Zr6C3N2 (C2/m)

The starting structure is a guess, made by putting other elements into another crystal's structure, and relaxing or resizing it with learned potentials.

We optimised the atoms and lattice with plane-wave r2SCAN in VASP, keeping the symmetry. For comparison we relaxed it with PBEsol (VASP) and the machine-learned potential MACE-MPA-0.

Computing times, on virtual CPUs of a shared Intel Xeon server
Method | k-points | One run
r2SCAN (VASP) | 7×7×6 | not given
r2SCAN (GPAW) | 7×7×6 | 12 min on 8 CPUs
PBEsol (VASP) | 7×7×6 | not given
MACE-MPA-0 | n/a | under 1 s on 1 CPU
One run is the wall time to compute the 11-atom cell from scratch, at fixed geometry with those k-points, plus any analysis of its bands, orbitals and charges, which differs between methods.

The formation energy's elemental references include diamond-cubic C. The density of states is a broadened average over interpolated bands, and can be 20% or more from the value at the Fermi level itself.

The crystal is monoclinic (C2/m). Its primitive cell in POSCAR format:
Zr6C3N2
1.0
2.8688 -4.9576 0.0013
2.8688 4.9576 0.0013
-1.9172 0 5.3698
C N Zr
3 2 6
Direct
0 0 0
0.6674 0.3326 0
0.3326 0.6674 0
0.833 0.167 0.5
0.167 0.833 0.5
0.2386 0.2386 0.7627
0.7614 0.7614 0.2373
0.0651 0.4146 0.2466
0.9349 0.5854 0.7534
0.5854 0.9349 0.7534
0.4146 0.0651 0.2466

At 0 K, MACE-MPA-0 finds no imaginary vibration at the zone centre.

Method | Formation energy (eV/atom) | Volume per atom (Å³) | Bulk modulus (GPa) | Density of states within 0.4 eV of E_F (states/eV per atom)
r2SCAN | −1.416 | 13.89 | n/a | 0.30
PBEsol | −1.335 | 13.55 | n/a | 0.31
MACE-MPA-0 | −1.193 | 13.92 | 200 | n/a

It has no band gap in r2SCAN, and the states at the Fermi level are mainly Zr d.